Relaxed structures: CuGa2AsS2

In CuGa2AsS2, a fraction x of the Cu atoms was replaced by Ag. Every composition used one cell of 12 atoms with 2 of these sites, and the atoms and the lattice relaxed.

CuGa2AsS2 (I-4m2), relaxed in HSE06 (our DFT code):
{"group": "I-4m2", "cell": {"a": 3.855, "c": 16.37}, "sites": [["As", "2d", 0, 0.5, 0.75], ["Cu", "2a", 0, 0, 0], ["Ga", "4e", 0, 0, 0.3388], ["S", "4f", 0, 0.5, 0.0802]]}

CuGa2AsS2 (I-4m2), relaxed in r2SCAN+D4+SOC (our DFT code):
{"group": "I-4m2", "cell": {"a": 3.826, "c": 16.158}, "sites": [["As", "2d", 0, 0.5, 0.75], ["Cu", "2a", 0, 0, 0], ["Ga", "4e", 0, 0, 0.3395], ["S", "4f", 0, 0.5, 0.078]]}

CuAgGa4As2S4 (C222), relaxed in PBEsol (our DFT code):
{"group": "C222", "cell": {"a": 5.472, "b": 16.544, "c": 5.477}, "sites": [["Ag", "2a", 0, 0, 0], ["As", "4k", 0.25, 0.25, 0.2441], ["Cu", "2c", 0, 0.5, 0.5], ["Ga", "4g", 0, 0.3385, 0], ["Ga", "4h", 0, 0.1642, 0.5], ["S", "8l", 0.2356, 0.4167, 0.7331]]}

CuAgGa4As2S4 (C222), relaxed in r2SCAN (our DFT code):
{"group": "C222", "cell": {"a": 5.482, "b": 16.739, "c": 5.484}, "sites": [["Ag", "2a", 0, 0, 0], ["As", "4k", 0.25, 0.25, 0.2442], ["Cu", "2c", 0, 0.5, 0.5], ["Ga", "4g", 0, 0.3372, 0], ["Ga", "4h", 0, 0.1653, 0.5], ["S", "8l", 0.2351, 0.4143, 0.7327]]}

CuAgGa4As2S4 (C222), relaxed in LDA (GPAW):
{"group": "C222", "cell": {"a": 5.446, "b": 16.393, "c": 5.453}, "sites": [["Ag", "2a", 0, 0, 0], ["As", "4k", 0.25, 0.25, 0.2442], ["Cu", "2c", 0, 0.5, 0.5], ["Ga", "4g", 0, 0.3389, 0], ["Ga", "4h", 0, 0.1639, 0.5], ["S", "8l", 0.2361, 0.418, 0.7334]]}

CuAgGa4As2S4 (C222), relaxed in r2SCAN+D4+SOC (our DFT code):
{"group": "C222", "cell": {"a": 5.459, "b": 16.657, "c": 5.461}, "sites": [["Ag", "2a", 0, 0, 0], ["As", "4k", 0.25, 0.25, 0.2441], ["Cu", "2c", 0, 0.5, 0.5], ["Ga", "4g", 0, 0.3374, 0], ["Ga", "4h", 0, 0.1652, 0.5], ["S", "8l", 0.2352, 0.4146, 0.7327]]}

CuAgGa4As2S4 (C222), relaxed in HISS (our DFT code):
{"group": "C222", "cell": {"a": 5.453, "b": 16.854, "c": 5.454}, "sites": [["Ag", "2a", 0, 0, 0], ["As", "4k", 0.25, 0.25, 0.2451], ["Cu", "2c", 0, 0.5, 0.5], ["Ga", "4g", 0, 0.336, 0], ["Ga", "4h", 0, 0.166, 0.5], ["S", "8l", 0.2369, 0.4117, 0.735]]}

AgGa2AsS2 (I-4m2), relaxed in HSE06 (our DFT code):
{"group": "I-4m2", "cell": {"a": 3.885, "c": 17.714}, "sites": [["Ag", "2a", 0, 0, 0], ["As", "2d", 0, 0.5, 0.75], ["Ga", "4e", 0, 0, 0.3315], ["S", "4f", 0, 0.5, 0.095]]}

AgGa2AsS2 (I-4m2), relaxed in PBEsol (our DFT code):
{"group": "I-4m2", "cell": {"a": 3.869, "c": 17.338}, "sites": [["Ag", "2a", 0, 0, 0], ["As", "2d", 0, 0.5, 0.75], ["Ga", "4e", 0, 0, 0.333], ["S", "4f", 0, 0.5, 0.0914]]}

AgGa2AsS2 (I-4m2), relaxed in r2SCAN (our DFT code):
{"group": "I-4m2", "cell": {"a": 3.871, "c": 17.656}, "sites": [["Ag", "2a", 0, 0, 0], ["As", "2d", 0, 0.5, 0.75], ["Ga", "4e", 0, 0, 0.3316], ["S", "4f", 0, 0.5, 0.0943]]}

AgGa2AsS2 (I-4m2), relaxed in LDA (GPAW):
{"group": "I-4m2", "cell": {"a": 3.855, "c": 17.118}, "sites": [["Ag", "2a", 0, 0, 0], ["As", "2d", 0, 0.5, 0.75], ["Ga", "4e", 0, 0, 0.3336], ["S", "4f", 0, 0.5, 0.0897]]}

AgGa2AsS2 (I-4m2), relaxed in r2SCAN+D4+SOC (our DFT code):
{"group": "I-4m2", "cell": {"a": 3.854, "c": 17.568}, "sites": [["Ag", "2a", 0, 0, 0], ["As", "2d", 0, 0.5, 0.75], ["Ga", "4e", 0, 0, 0.3318], ["S", "4f", 0, 0.5, 0.094]]}

AgGa2AsS2 (I-4m2), relaxed in HISS (our DFT code):
{"group": "I-4m2", "cell": {"a": 3.856, "c": 17.675}, "sites": [["Ag", "2a", 0, 0, 0], ["As", "2d", 0, 0.5, 0.75], ["Ga", "4e", 0, 0, 0.331], ["S", "4f", 0, 0.5, 0.096]]}
